Relaxed structures from a DFT study of GaMe3 adsorbed on amorphous Al2O3 with 7.2 OH per nm²

They can include metastable forms and reference structures, such as a clean host or a free molecule. Learned potentials proposed many of the starting structures, and made any amorphous part.

A slab (Al36C3GaH23O61), relaxed in r2SCAN+rVV10 with the first 52 atoms held:
124
Lattice="10.3634 0 0 -0.0736 10.699 0 0 0 33" pbc="T T F"
H 0.559 4.656 5
H 9.607 0.713 5.199
H 5.632 10.403 5.731
O 0.467 5.129 5.829
O 9.748 10.666 5.761
H 9.216 6.821 6.071
O 5.081 10.394 6.52
H 5.85 3.325 6.611
H 1.074 0.032 6.696
O 8.667 6.339 6.703
O 9.895 2.857 6.856
O 7.309 9.059 6.923
O 7.394 1.112 7.008
O 5.21 2.731 7.013
O 2.407 3.369 7.13
Al 9.449 4.684 7.081
Al 1.776 5.05 7.104
O 2.843 6.349 7.106
Al 8.641 10.293 7.097
O 1.708 0.529 7.281
Al 1.059 2.227 7.485
Al 5.694 1.061 7.626
O 7.882 4.029 7.639
O 9.609 8.793 7.656
Al 5.698 9.097 7.78
Al 8.473 2.212 7.85
Al 8.071 7.673 7.858
O 3.776 9.044 8.201
Al 3.864 3.176 8.336
O 0.419 4.942 8.326
O 9.387 0.712 8.424
Al 3.141 7.388 8.432
O 4.031 1.361 8.509
O 6.329 7.542 8.528
Al 2.936 10.63 8.5
O 5.972 10.427 8.972
Al 6.879 4.149 9.114
O 0.801 2.328 9.245
O 5.134 4.168 9.174
Al 10.305 8.272 9.16
O 1.593 7.613 9.329
O 9.011 7.104 9.36
O 7.605 2.534 9.503
O 2.728 4.054 9.619
Al 0.226 0.58 9.739
O 4.096 6.629 9.674
Al 0.954 4.024 9.782
O 1.936 10.629 9.955
O 7.274 5.504 10.122
Al 5.875 6.843 10.183
O 9.971 9.604 10.252
Al 4.009 4.947 10.604
Al 5.888 10.119 10.637
Al 8.892 5.931 10.704
O 10.067 4.556 10.959
Al 8.006 1.814 11.089
Al 1.99 7.28 11.079
O 9.725 1.309 11.21
O 6.368 8.447 11.188
O 4.387 10.549 11.475
O 6.883 0.548 11.579
O 2.467 5.65 11.56
O 5.236 5.969 11.617
O 0.281 7.439 11.68
Al 2.557 10.399 11.705
O 4.479 3.604 11.814
Al 10.099 9.144 11.902
O 2.756 8.524 12.064
O 7.603 3.108 12.188
O 2.282 1.462 12.281
O 8.624 5.937 12.511
O 0.892 10.24 12.53
Al 0.38 1.225 12.719
Al 3.494 2.549 12.806
Al 6.004 3.348 12.802
Al 9.698 4.362 12.831
Al 7.064 8.516 12.866
Al 5.337 0.236 13.027
O 8.814 8.63 12.957
Al 2.252 5.407 13.29
Al 5.135 6.152 13.319
O 0.18 2.885 13.369
O 5.057 1.915 13.492
Al 9.955 7.061 13.468
O 0.553 5.528 13.562
O 2.576 3.729 13.806
O 6.492 7.152 13.793
O 6.587 9.986 13.78
O 3.776 10.073 13.838
H 1.637 3.35 13.883
O 6.032 4.727 13.929
O 3.495 6.549 13.871
Al 2.859 8.355 13.94
O 9.44 0.821 13.986
Al 7.643 5.649 14.097
O 0.993 8.06 14.188
O 8.631 4.171 14.357
Al 9.19 2.509 14.719
Al 8.014 10.628 14.682
H 3.625 10.382 14.751
O 8.851 6.768 14.943
H 1.953 0.797 15.145
H 0.851 8.365 15.093
O 7.612 1.586 15.291
H 8.555 7.617 15.345
O 3.095 8.576 15.674
H 3.101 2.015 15.774
O 8.362 9.361 15.809
H 6.933 1.874 15.901
C 2.455 1.176 16.043
O 10.091 2.691 16.241
H 3.064 7.821 16.261
H 3.064 0.36 16.449
H 10.14 3.609 16.522
H 8.831 9.569 16.623
Ga 1.081 1.664 17.4
H 0.178 9.917 17.474
C 0.008 0.123 18.042
H 9.3 0.335 17.967
H 1.907 4.009 18.105
C 1.515 3.139 18.64
H 0.138 10.601 19.092
H 0.646 3.46 19.218
H 2.283 2.835 19.356

A slab (Al36C3GaH23O61), relaxed in r2SCAN+rVV10 with the first 52 atoms held:
124
Lattice="10.3634 0 0 -0.0736 10.699 0 0 0 33" pbc="T T F"
H 0.559 4.656 5
H 9.607 0.713 5.199
H 5.632 10.403 5.731
O 0.467 5.129 5.829
O 9.748 10.666 5.761
H 9.216 6.821 6.071
O 5.081 10.394 6.52
H 5.85 3.325 6.611
H 1.074 0.032 6.696
O 8.667 6.339 6.703
O 9.895 2.857 6.856
O 7.309 9.059 6.923
O 7.394 1.112 7.008
O 5.21 2.731 7.013
O 2.407 3.369 7.13
Al 9.449 4.684 7.081
Al 1.776 5.05 7.104
O 2.843 6.349 7.106
Al 8.641 10.293 7.097
O 1.708 0.529 7.281
Al 1.059 2.227 7.485
Al 5.694 1.061 7.626
O 7.882 4.029 7.639
O 9.609 8.793 7.656
Al 5.698 9.097 7.78
Al 8.473 2.212 7.85
Al 8.071 7.673 7.858
O 3.776 9.044 8.201
Al 3.864 3.176 8.336
O 0.419 4.942 8.326
O 9.387 0.712 8.424
Al 3.141 7.388 8.432
O 4.031 1.361 8.509
O 6.329 7.542 8.528
Al 2.936 10.63 8.5
O 5.972 10.427 8.972
Al 6.879 4.149 9.114
O 0.801 2.328 9.245
O 5.134 4.168 9.174
Al 10.305 8.272 9.16
O 1.593 7.613 9.329
O 9.011 7.104 9.36
O 7.605 2.534 9.503
O 2.728 4.054 9.619
Al 0.226 0.58 9.739
O 4.096 6.629 9.674
Al 0.954 4.024 9.782
O 1.936 10.629 9.955
O 7.274 5.504 10.122
Al 5.875 6.843 10.183
O 9.971 9.604 10.252
Al 4.009 4.947 10.604
Al 5.89 10.118 10.641
Al 8.888 5.931 10.701
O 10.06 4.555 10.955
Al 8.011 1.818 11.09
Al 1.994 7.271 11.084
O 9.739 1.323 11.213
O 6.375 8.446 11.19
O 4.386 10.524 11.497
O 6.888 0.55 11.575
O 2.475 5.649 11.565
O 5.237 5.97 11.616
O 0.287 7.442 11.687
Al 2.548 10.402 11.696
O 4.511 3.574 11.771
Al 10.09 9.135 11.896
O 2.748 8.532 12.067
O 7.624 3.121 12.18
O 2.301 1.432 12.317
O 8.623 5.938 12.511
O 0.874 10.229 12.543
Al 0.384 1.21 12.721
Al 3.485 2.592 12.826
Al 6.009 3.33 12.786
Al 9.687 4.378 12.818
Al 7.064 8.507 12.872
Al 5.326 0.234 13.036
O 8.816 8.627 12.96
O 0.303 2.924 13.325
Al 2.272 5.348 13.306
Al 5.139 6.13 13.319
O 5.058 1.908 13.487
O 0.558 5.531 13.546
Al 9.977 7.062 13.476
H 1.237 3.247 13.662
O 2.628 3.739 13.803
O 6.49 7.144 13.802
O 6.583 9.983 13.778
O 9.383 0.929 13.941
O 6.054 4.714 13.918
O 3.5 6.558 13.863
Al 2.875 8.329 13.92
O 3.796 10.017 13.91
Al 7.65 5.64 14.094
O 1.027 8.067 14.227
O 8.659 4.152 14.34
Al 8.001 10.667 14.657
H 3.804 10.297 14.843
Al 9.126 2.519 14.877
O 8.859 6.765 14.94
H 0.825 8.408 15.11
O 7.55 1.582 15.325
H 8.557 7.612 15.338
O 3.219 8.376 15.719
O 8.403 9.415 15.781
H 4.019 1.224 16.006
H 6.871 1.772 15.976
H 0.788 10.38 15.968
H 3.324 7.507 16.113
O 10.111 2.492 16.276
H 5.289 0.028 16.413
H 9.079 9.62 16.437
H 0.159 3.288 16.607
C 4.338 0.471 16.733
C 1.02 10.029 16.98
H 0.511 9.075 17.173
Ga 2.965 9.728 17.245
H 0.677 0.077 17.659
H 4.543 1.013 17.662
H 4.593 8.309 18.651
C 3.55 8.614 18.761
H 2.94 7.712 18.863
H 3.47 9.16 19.704

A slab (Al36C3GaH23O61), relaxed in r2SCAN+rVV10 with the first 52 atoms held:
124
Lattice="10.3634 0 0 -0.0736 10.699 0 0 0 33" pbc="T T F"
H 0.559 4.656 5
H 9.607 0.713 5.199
H 5.632 10.403 5.731
O 0.467 5.129 5.829
O 9.748 10.666 5.761
H 9.216 6.821 6.071
O 5.081 10.394 6.52
H 5.85 3.325 6.611
H 1.074 0.032 6.696
O 8.667 6.339 6.703
O 9.895 2.857 6.856
O 7.309 9.059 6.923
O 7.394 1.112 7.008
O 5.21 2.731 7.013
O 2.407 3.369 7.13
Al 9.449 4.684 7.081
Al 1.776 5.05 7.104
O 2.843 6.349 7.106
Al 8.641 10.293 7.097
O 1.708 0.529 7.281
Al 1.059 2.227 7.485
Al 5.694 1.061 7.626
O 7.882 4.029 7.639
O 9.609 8.793 7.656
Al 5.698 9.097 7.78
Al 8.473 2.212 7.85
Al 8.071 7.673 7.858
O 3.776 9.044 8.201
Al 3.864 3.176 8.336
O 0.419 4.942 8.326
O 9.387 0.712 8.424
Al 3.141 7.388 8.432
O 4.031 1.361 8.509
O 6.329 7.542 8.528
Al 2.936 10.63 8.5
O 5.972 10.427 8.972
Al 6.879 4.149 9.114
O 0.801 2.328 9.245
O 5.134 4.168 9.174
Al 10.305 8.272 9.16
O 1.593 7.613 9.329
O 9.011 7.104 9.36
O 7.605 2.534 9.503
O 2.728 4.054 9.619
Al 0.226 0.58 9.739
O 4.096 6.629 9.674
Al 0.954 4.024 9.782
O 1.936 10.629 9.955
O 7.274 5.504 10.122
Al 5.875 6.843 10.183
O 9.971 9.604 10.252
Al 4.009 4.947 10.604
Al 5.888 10.119 10.637
Al 8.892 5.931 10.704
O 10.067 4.556 10.959
Al 8.006 1.814 11.09
Al 1.99 7.28 11.079
O 9.725 1.31 11.21
O 6.367 8.447 11.188
O 4.387 10.549 11.476
O 6.883 0.548 11.579
O 2.467 5.65 11.56
O 5.236 5.969 11.617
O 0.281 7.44 11.681
Al 2.556 10.399 11.706
O 4.478 3.604 11.814
Al 10.099 9.144 11.903
O 2.755 8.524 12.064
O 7.602 3.108 12.188
O 2.281 1.462 12.281
O 8.624 5.937 12.512
O 0.891 10.241 12.53
Al 0.379 1.226 12.719
Al 3.494 2.55 12.806
Al 6.003 3.348 12.802
Al 9.699 4.362 12.831
Al 7.064 8.516 12.866
Al 5.335 0.236 13.028
O 8.813 8.631 12.958
Al 2.251 5.406 13.29
Al 5.135 6.152 13.319
O 0.18 2.885 13.37
O 5.056 1.915 13.493
Al 9.955 7.061 13.469
O 0.553 5.528 13.562
O 2.576 3.728 13.807
O 6.491 7.152 13.793
O 6.585 9.986 13.781
O 3.773 10.075 13.838
H 1.636 3.349 13.884
O 6.032 4.727 13.93
O 3.494 6.549 13.871
Al 2.859 8.355 13.94
O 9.438 0.822 13.985
Al 7.642 5.65 14.097
O 0.994 8.06 14.189
O 8.63 4.172 14.357
Al 9.189 2.51 14.719
H 3.618 10.386 14.75
Al 8.013 10.628 14.682
O 8.85 6.768 14.943
H 0.85 8.365 15.094
H 1.923 0.774 15.154
O 7.611 1.585 15.292
H 8.555 7.617 15.346
O 3.1 8.573 15.674
H 3.077 1.996 15.764
O 8.365 9.362 15.808
H 6.933 1.873 15.904
C 2.434 1.159 16.045
O 10.086 2.693 16.243
H 3.069 7.817 16.259
H 3.044 0.346 16.451
H 10.138 3.613 16.521
H 8.825 9.572 16.626
Ga 1.069 1.663 17.405
H 0.156 9.919 17.518
H 9.277 0.351 17.971
C 10.346 0.137 18.064
H 1.913 4.007 18.096
C 1.518 3.141 18.637
H 0.099 10.636 19.121
H 0.653 3.47 19.218
H 2.287 2.837 19.351

A slab (Al36C3GaH23O61), relaxed in r2SCAN+rVV10 with the first 52 atoms held:
124
Lattice="10.3634 0 0 -0.0736 10.699 0 0 0 33" pbc="T T F"
H 0.559 4.656 5
H 9.607 0.713 5.199
H 5.632 10.403 5.731
O 0.467 5.129 5.829
O 9.748 10.666 5.761
H 9.216 6.821 6.071
O 5.081 10.394 6.52
H 5.85 3.325 6.611
H 1.074 0.032 6.696
O 8.667 6.339 6.703
O 9.895 2.857 6.856
O 7.309 9.059 6.923
O 7.394 1.112 7.008
O 5.21 2.731 7.013
O 2.407 3.369 7.13
Al 9.449 4.684 7.081
Al 1.776 5.05 7.104
O 2.843 6.349 7.106
Al 8.641 10.293 7.097
O 1.708 0.529 7.281
Al 1.059 2.227 7.485
Al 5.694 1.061 7.626
O 7.882 4.029 7.639
O 9.609 8.793 7.656
Al 5.698 9.097 7.78
Al 8.473 2.212 7.85
Al 8.071 7.673 7.858
O 3.776 9.044 8.201
Al 3.864 3.176 8.336
O 0.419 4.942 8.326
O 9.387 0.712 8.424
Al 3.141 7.388 8.432
O 4.031 1.361 8.509
O 6.329 7.542 8.528
Al 2.936 10.63 8.5
O 5.972 10.427 8.972
Al 6.879 4.149 9.114
O 0.801 2.328 9.245
O 5.134 4.168 9.174
Al 10.305 8.272 9.16
O 1.593 7.613 9.329
O 9.011 7.104 9.36
O 7.605 2.534 9.503
O 2.728 4.054 9.619
Al 0.226 0.58 9.739
O 4.096 6.629 9.674
Al 0.954 4.024 9.782
O 1.936 10.629 9.955
O 7.274 5.504 10.122
Al 5.875 6.843 10.183
O 9.971 9.604 10.252
Al 4.009 4.947 10.604
Al 5.884 10.121 10.639
Al 8.894 5.926 10.704
O 10.066 4.545 10.961
Al 8.01 1.811 11.088
Al 1.99 7.28 11.081
O 9.733 1.32 11.208
O 6.361 8.447 11.189
O 4.384 10.548 11.488
O 6.888 0.543 11.579
O 2.475 5.656 11.567
O 5.239 5.965 11.617
O 0.277 7.439 11.673
Al 2.547 10.4 11.699
O 4.494 3.59 11.791
Al 10.094 9.143 11.903
O 2.748 8.533 12.065
O 7.614 3.111 12.18
O 2.284 1.457 12.28
O 8.62 5.927 12.51
O 0.885 10.24 12.534
Al 0.372 1.224 12.725
Al 3.505 2.545 12.788
Al 6.011 3.351 12.783
Al 9.697 4.344 12.834
Al 7.061 8.509 12.865
Al 5.328 0.228 13.038
O 8.809 8.622 12.954
Al 2.253 5.417 13.305
Al 5.137 6.152 13.319
O 0.193 2.874 13.42
O 5.071 1.916 13.488
O 0.547 5.517 13.536
Al 9.951 7.048 13.455
O 2.599 3.733 13.771
O 6.495 7.147 13.797
O 6.578 9.977 13.787
O 9.395 0.823 13.945
H 1.667 3.354 13.886
O 6.031 4.72 13.924
O 3.502 6.565 13.867
Al 2.851 8.356 13.943
O 3.789 10.064 13.872
Al 7.644 5.638 14.097
O 0.991 8.039 14.178
O 8.624 4.156 14.355
Al 9.191 2.504 14.731
Al 7.998 10.638 14.673
H 3.673 10.319 14.805
O 8.855 6.758 14.937
H 2.117 1.255 15.097
H 0.884 8.256 15.113
O 7.602 1.584 15.325
H 8.558 7.6 15.342
H 6.795 1.913 15.72
O 3.047 8.573 15.686
H 3.625 1.875 15.792
O 8.378 9.394 15.821
C 2.627 1.497 16.037
H 1.136 5.142 15.997
O 10.058 2.502 16.285
H 2.879 4.954 16.306
H 3.018 7.802 16.254
H 2.732 0.559 16.59
H 8.898 9.593 16.6
C 1.879 4.771 16.71
H 9.514 2.328 17.056
Ga 1.577 2.84 17.078
H 1.773 5.359 17.626
C 1.119 2.329 18.934
H 0.771 1.294 19
H 0.348 2.978 19.36
H 1.993 2.411 19.585
